Relaxed structures: P-3m1 La2O2S(0001) on Pm-3m BaSnO3(100)

6 cells of La2O2S(0001) on 5 of BaSnO3(100), with [11-20] along [010]; the film is strained by +2.0% and −1.8% in the plane and +0.1% along its normal. The learned potential PET-MAD placed the film on the substrate, for up to three pairs of terminations. DFT then relaxed up to 6 Å on each side of the interface, with the rest of the substrate held and the rest of the film rigid, and the same atoms of each slab alone.

The interface (25 Ba, 36 La, 111 O, 18 S and 25 Sn atoms), relaxed in r2SCAN+rVV10:
215
Lattice="4.1233 0 0 0 20.6164 0 0 0 53.76" pbc="T T F"
O 2.059 2.06 7.049
O 2.059 6.183 7.049
O 2.059 10.307 7.049
O 2.059 14.43 7.049
O 2.059 18.553 7.049
Ba 0.001 -0.001 7.173
Ba 0.001 4.122 7.173
Ba 0.001 8.245 7.173
Ba 0.001 12.369 7.173
Ba 0.001 16.492 7.173
O 2.062 -0.002 9.109
O 0 2.06 9.109
Sn 2.061 2.059 9.088
O 2.062 4.122 9.109
O 0 6.183 9.109
Sn 2.061 6.183 9.088
O 2.062 8.245 9.109
O 0 10.307 9.109
Sn 2.061 10.306 9.088
O 2.062 12.368 9.109
O 0 14.43 9.109
Sn 2.061 14.429 9.088
O 2.062 16.491 9.109
O 0 18.553 9.109
Sn 2.061 18.552 9.088
O 2.061 2.062 11.158
Ba 4.121 4.12 11.187
O 2.061 6.185 11.158
Ba 4.121 8.244 11.187
O 2.061 10.309 11.158
Ba 4.121 12.367 11.187
O 2.061 14.432 11.158
Ba 4.121 16.49 11.187
O 2.061 18.555 11.158
Ba 4.121 20.614 11.187
O 2.062 0 13.222
O 0 2.062 13.222
Sn 2.062 2.062 13.222
O 2.062 4.123 13.222
O 0 6.185 13.222
Sn 2.062 6.185 13.222
O 2.062 8.246 13.222
O 0 10.308 13.222
Sn 2.062 10.308 13.222
O 2.062 12.37 13.222
O 0 14.431 13.222
Sn 2.062 14.431 13.222
O 2.062 16.493 13.222
O 0 18.555 13.222
Sn 2.062 18.555 13.222
Ba 0 0 15.283
O 2.062 2.062 15.283
Ba 0 4.123 15.283
O 2.062 6.185 15.283
Ba 0 8.246 15.283
O 2.062 10.308 15.283
Ba 0 12.37 15.283
O 2.062 14.431 15.283
Ba 0 16.493 15.283
O 2.062 18.555 15.283
O 2.062 0 17.345
O 0 2.062 17.345
Sn 2.062 2.062 17.345
O 2.062 4.123 17.345
O 0 6.185 17.345
Sn 2.062 6.185 17.345
O 2.062 8.246 17.345
O 0 10.308 17.345
Sn 2.062 10.308 17.345
O 2.062 12.37 17.345
O 0 14.431 17.345
Sn 2.062 14.431 17.345
O 2.062 16.493 17.345
O 0 18.555 17.345
Sn 2.062 18.555 17.345
Ba 0 0 19.407
O 2.062 2.062 19.407
Ba 0 4.123 19.407
O 2.062 6.185 19.407
Ba 0 8.246 19.407
O 2.062 10.308 19.407
Ba 0 12.37 19.407
O 2.062 14.431 19.407
Ba 0 16.493 19.407
O 2.062 18.555 19.407
O 0.009 2.036 21.446
Sn 2.071 2.041 21.44
O 2.065 20.593 21.399
O 2.074 4.114 21.475
O 0.017 6.187 21.451
Sn 2.079 6.21 21.466
O 2.077 8.268 21.451
O 0.018 10.327 21.52
Sn 2.078 10.308 21.499
O 2.05 12.373 21.506
Sn 2.017 14.435 21.46
O 4.075 14.443 21.459
O 2.038 16.509 21.467
O 0.002 18.549 21.495
Sn 2.062 18.557 21.457
Ba 0.017 4.122 23.446
O 2.08 1.808 23.463
O 2.098 6.294 23.508
O 1.898 14.53 23.499
Ba 4.045 16.531 23.528
O 2.1 18.623 23.545
Ba 0.028 20.586 23.515
O 2.139 10.299 23.604
Ba 4.085 12.368 23.589
Ba 0.063 8.261 23.668
O 2.071 4.042 25.177
Sn 2.086 2.028 25.47
O 0.021 2.16 25.546
Sn 2.106 6.102 25.547
Sn 1.767 14.526 25.522
O 0.05 5.881 25.646
O 2.041 12.485 25.552
O 3.833 14.497 25.64
O 1.892 16.545 25.642
Sn 2.148 18.582 25.602
O 2.212 8.191 25.706
Sn 2.196 10.349 25.675
O 0.076 18.487 25.673
O 0.146 10.345 25.757
O 2.136 20.612 25.851
O 2.057 2.278 27.472
La 0.124 3.885 27.455
O 2.155 5.26 27.456
O 1.402 14.566 27.598
O 2.435 10.923 27.672
O 2.33 18.4 27.661
La 3.231 13.341 27.978
La 0.489 17.049 27.986
O 0.454 8.008 28.242
La 2.477 0.141 28.408
La 0.408 10.14 28.536
La 2.516 7.072 28.75
S 2.728 16.043 30.119
S 0.472 19.515 30.05
S 2.712 2.242 30.348
S 0.477 5.615 30.318
S 0.676 12.585 30.257
S 2.551 9.27 30.52
La 0.575 1.197 32.206
La 2.611 4.549 32.212
La 0.579 14.902 32.181
La 2.628 18.345 32.224
La 0.541 8.006 32.29
La 2.638 11.485 32.275
O 2.627 0.035 32.869
O 0.565 3.472 32.869
O 2.627 6.908 32.869
O 0.565 10.344 32.869
O 2.627 13.78 32.869
O 0.565 17.216 32.869
O 0.562 1.141 34.648
O 2.624 4.577 34.648
O 0.562 8.013 34.648
O 2.624 11.449 34.648
O 0.562 14.885 34.648
O 2.624 18.322 34.648
La 2.626 0.019 35.282
La 0.564 3.455 35.282
La 2.626 6.891 35.282
La 0.564 10.327 35.282
La 2.626 13.763 35.282
La 0.564 17.199 35.282
S 2.626 2.307 37.226
S 0.564 5.743 37.226
S 2.626 9.179 37.226
S 0.564 12.615 37.226
S 2.626 16.051 37.226
S 0.564 19.487 37.226
La 0.565 1.158 39.169
La 2.627 4.594 39.169
La 0.565 8.03 39.169
La 2.627 11.466 39.169
La 0.565 14.902 39.169
La 2.627 18.338 39.169
O 2.627 0.035 39.804
O 0.565 3.472 39.804
O 2.627 6.908 39.804
O 0.565 10.344 39.804
O 2.627 13.78 39.804
O 0.565 17.216 39.804
O 0.562 1.141 41.584
O 2.624 4.577 41.584
O 0.562 8.013 41.584
O 2.624 11.449 41.584
O 0.562 14.885 41.584
O 2.624 18.322 41.584
La 2.622 0.022 42.215
La 0.561 3.458 42.215
La 2.622 6.894 42.215
La 0.561 10.33 42.215
La 2.622 13.766 42.215
La 0.561 17.202 42.215
S 2.622 2.317 44.173
S 0.56 5.753 44.173
S 2.622 9.189 44.173
S 0.56 12.625 44.173
S 2.622 16.061 44.173
S 0.56 19.497 44.173
La 0.562 1.172 46.139
La 2.624 4.608 46.139
La 0.562 8.044 46.139
La 2.624 11.48 46.139
La 0.562 14.916 46.139
La 2.624 18.352 46.139
O 2.626 0.026 46.708
O 0.565 3.462 46.708
O 2.626 6.898 46.708
O 0.565 10.334 46.708
O 2.626 13.77 46.708
O 0.565 17.206 46.708

The strained slab of P-3m1 La2O2S(0001) alone (36 La, 36 O and 18 S atoms), relaxed in r2SCAN+rVV10:
90
Lattice="4.1233 0 0 0 20.6164 0 0 0 32" pbc="T T F"
O 0.545 1.162 6.543
O 2.607 4.598 6.543
O 0.544 8.034 6.544
O 2.605 11.47 6.544
O 0.544 14.906 6.544
O 2.605 18.342 6.544
La 2.605 0.02 7.113
La 0.544 3.456 7.113
La 2.607 6.892 7.113
La 0.544 10.328 7.113
La 2.605 13.764 7.113
La 0.544 17.2 7.113
S 2.607 2.313 9.059
S 0.545 5.749 9.06
S 2.607 9.185 9.06
S 0.545 12.621 9.06
S 2.607 16.057 9.06
S 0.545 19.493 9.059
La 0.545 1.173 11.003
La 2.607 4.609 11.003
La 0.546 8.045 11.003
La 2.607 11.481 11.003
La 0.545 14.917 11.003
La 2.607 18.353 11.003
O 2.609 0.052 11.642
O 0.547 3.488 11.642
O 2.609 6.924 11.642
O 0.547 10.36 11.642
O 2.609 13.796 11.642
O 0.547 17.232 11.642
O 0.544 1.158 13.421
O 2.606 4.594 13.421
O 0.544 8.03 13.421
O 2.606 11.466 13.421
O 0.544 14.902 13.421
O 2.606 18.338 13.421
La 2.608 0.036 14.055
La 0.546 3.472 14.055
La 2.608 6.908 14.055
La 0.546 10.344 14.055
La 2.608 13.78 14.055
La 0.546 17.216 14.055
S 2.608 2.323 15.999
S 0.546 5.759 15.999
S 2.608 9.195 15.999
S 0.546 12.631 15.999
S 2.608 16.067 15.999
S 0.546 19.503 15.999
La 0.547 1.174 17.942
La 2.608 4.61 17.942
La 0.547 8.046 17.942
La 2.608 11.482 17.942
La 0.547 14.918 17.942
La 2.608 18.355 17.942
O 2.609 0.052 18.578
O 0.547 3.488 18.578
O 2.609 6.924 18.578
O 0.547 10.36 18.578
O 2.609 13.796 18.578
O 0.547 17.232 18.578
O 0.544 1.158 20.357
O 2.606 4.594 20.357
O 0.544 8.03 20.357
O 2.606 11.466 20.357
O 0.544 14.902 20.357
O 2.606 18.338 20.357
La 2.604 0.038 20.988
La 0.542 3.474 20.988
La 2.604 6.91 20.988
La 0.542 10.347 20.988
La 2.604 13.783 20.988
La 0.542 17.219 20.988
S 2.604 2.334 22.946
S 0.542 5.77 22.946
S 2.604 9.206 22.946
S 0.542 12.642 22.946
S 2.604 16.078 22.946
S 0.542 19.514 22.946
La 0.544 1.189 24.913
La 2.606 4.625 24.913
La 0.544 8.061 24.913
La 2.606 11.497 24.913
La 0.544 14.933 24.913
La 2.606 18.369 24.913
O 2.608 0.042 25.482
O 0.547 3.478 25.482
O 2.608 6.915 25.482
O 0.547 10.351 25.482
O 2.608 13.787 25.482
O 0.547 17.223 25.482

The interface (25 Ba, 36 La, 111 O, 18 S and 25 Sn atoms), relaxed in r2SCAN+rVV10:
215
Lattice="4.1233 0 0 0 20.6164 0 0 0 53.76" pbc="T T F"
O 2.064 -0.002 6.975
Sn 2.06 2.06 6.993
O 4.122 2.059 6.975
O 2.064 4.122 6.975
Sn 2.06 6.184 6.993
O 4.122 6.182 6.975
O 2.064 8.245 6.975
Sn 2.06 10.307 6.993
O 4.122 10.306 6.975
O 2.064 12.368 6.975
Sn 2.06 14.43 6.993
O 4.122 14.429 6.975
O 2.064 16.491 6.975
Sn 2.06 18.553 6.993
O 4.122 18.552 6.975
O 2.062 2.061 9.02
Ba 4.122 4.12 8.966
O 2.062 6.184 9.02
Ba 4.122 8.243 8.966
O 2.062 10.307 9.02
Ba 4.122 12.366 8.966
O 2.062 14.43 9.02
Ba 4.122 16.49 8.966
O 2.062 18.554 9.02
Ba 4.122 20.613 8.966
O 2.064 -0.002 11.076
O 0.001 2.061 11.076
Sn 2.062 2.06 11.081
O 2.064 4.122 11.076
O 0.001 6.184 11.076
Sn 2.062 6.183 11.081
O 2.064 8.245 11.076
O 0.001 10.308 11.076
Sn 2.062 10.306 11.081
O 2.064 12.368 11.076
O 0.001 14.431 11.076
Sn 2.062 14.43 11.081
O 2.064 16.491 11.076
O 0.001 18.554 11.076
Sn 2.062 18.553 11.081
Ba 0 0 13.136
O 2.062 2.062 13.136
Ba 0 4.123 13.136
O 2.062 6.185 13.136
Ba 0 8.246 13.136
O 2.062 10.308 13.136
Ba 0 12.37 13.136
O 2.062 14.431 13.136
Ba 0 16.493 13.136
O 2.062 18.555 13.136
O 2.062 0 15.198
O 0 2.062 15.198
Sn 2.062 2.062 15.198
O 2.062 4.123 15.198
O 0 6.185 15.198
Sn 2.062 6.185 15.198
O 2.062 8.246 15.198
O 0 10.308 15.198
Sn 2.062 10.308 15.198
O 2.062 12.37 15.198
O 0 14.431 15.198
Sn 2.062 14.431 15.198
O 2.062 16.493 15.198
O 0 18.555 15.198
Sn 2.062 18.555 15.198
Ba 0 0 17.259
O 2.062 2.062 17.259
Ba 0 4.123 17.259
O 2.062 6.185 17.259
Ba 0 8.246 17.259
O 2.062 10.308 17.259
Ba 0 12.37 17.259
O 2.062 14.431 17.259
Ba 0 16.493 17.259
O 2.062 18.555 17.259
O 2.062 0 19.321
O 0 2.062 19.321
Sn 2.062 2.062 19.321
O 2.062 4.123 19.321
O 0 6.185 19.321
Sn 2.062 6.185 19.321
O 2.062 8.246 19.321
O 0 10.308 19.321
Sn 2.062 10.308 19.321
O 2.062 12.37 19.321
O 0 14.431 19.321
Sn 2.062 14.431 19.321
O 2.062 16.493 19.321
O 0 18.555 19.321
Sn 2.062 18.555 19.321
Ba 4.119 4.123 21.34
Ba 0.005 0.003 21.35
O 2.074 2.067 21.378
O 2.045 6.186 21.375
Ba 0.004 8.253 21.351
O 2.084 10.305 21.391
Ba 0.004 12.362 21.371
O 2.045 14.416 21.38
Ba 4.114 16.489 21.365
O 2.059 18.564 21.376
O 2.07 0.03 23.404
O 0.023 2.064 23.425
O 2.055 4.126 23.371
Sn 2.037 6.177 23.447
O 4.093 6.189 23.403
O 2.075 8.227 23.402
O 0.043 10.311 23.437
O 4.094 14.425 23.383
O 2.051 16.504 23.43
Sn 2.058 18.568 23.444
O 4.119 18.557 23.396
Sn 2.08 2.076 23.459
Sn 2.097 10.288 23.486
O 2.063 12.34 23.475
Sn 2.039 14.427 23.452
Ba 4.005 0.002 25.309
Ba 0.066 4.127 25.283
Ba 4.11 8.2 25.305
Ba 4.069 12.384 25.376
Ba 0.116 16.518 25.358
O 2.166 2.141 25.55
O 1.921 6.137 25.526
O 1.948 14.424 25.476
O 2.048 18.632 25.483
O 2.247 10.181 25.561
O 0.795 3.881 27.829
O 3.287 7.518 27.819
O 3.15 0.238 27.899
O 0.673 11.011 27.885
O 0.842 17.424 28.025
O 3.188 14.204 28.118
La 2.82 2.622 28.289
La 1.186 6.239 28.311
La 2.835 9.8 28.31
La 1.077 19.747 28.529
La 1.035 13.149 28.687
La 2.96 16.418 28.707
S 3.026 5.02 30.328
S 0.96 1.547 30.354
S 0.999 8.501 30.361
S 3.018 11.899 30.495
S 3.046 18.756 30.489
S 0.958 15.354 30.586
La 0.968 3.903 32.339
La 3.035 7.33 32.332
La 3.031 0.469 32.375
La 0.969 10.737 32.376
La 3.029 14.177 32.425
La 0.971 17.637 32.425
O 3.032 2.767 33.015
O 0.971 6.203 33.015
O 3.032 9.639 33.015
O 0.971 13.075 33.015
O 3.032 16.512 33.015
O 0.971 19.948 33.015
O 3.029 0.437 34.794
O 0.968 3.873 34.794
O 3.029 7.309 34.794
O 0.968 10.745 34.794
O 3.029 14.181 34.794
O 0.968 17.617 34.794
La 3.031 2.751 35.428
La 0.97 6.187 35.428
La 3.031 9.623 35.428
La 0.97 13.059 35.428
La 3.031 16.495 35.428
La 0.97 19.931 35.428
S 0.97 1.602 37.372
S 3.031 5.038 37.372
S 0.97 8.474 37.372
S 3.031 11.911 37.372
S 0.97 15.346 37.372
S 3.031 18.783 37.372
La 3.032 0.453 39.316
La 0.971 3.889 39.316
La 3.032 7.325 39.316
La 0.971 10.762 39.316
La 3.032 14.198 39.316
La 0.971 17.634 39.316
O 3.032 2.767 39.951
O 0.971 6.203 39.951
O 3.032 9.639 39.951
O 0.971 13.075 39.951
O 3.032 16.512 39.951
O 0.971 19.948 39.951
O 3.029 0.437 41.73
O 0.968 3.873 41.73
O 3.029 7.309 41.73
O 0.968 10.745 41.73
O 3.029 14.181 41.73
O 0.968 17.617 41.73
La 3.028 2.754 42.361
La 0.966 6.19 42.361
La 3.028 9.626 42.361
La 0.966 13.062 42.361
La 3.028 16.498 42.361
La 0.966 19.934 42.361
S 0.966 1.613 44.319
S 3.027 5.049 44.319
S 0.966 8.485 44.319
S 3.027 11.921 44.319
S 0.966 15.357 44.319
S 3.027 18.793 44.319
La 3.029 0.468 46.286
La 0.968 3.904 46.286
La 3.029 7.34 46.286
La 0.968 10.776 46.286
La 3.029 14.212 46.286
La 0.968 17.648 46.286
O 3.032 2.758 46.855
O 0.97 6.194 46.855
O 3.032 9.63 46.855
O 0.97 13.066 46.855
O 3.032 16.502 46.855
O 0.97 19.938 46.855
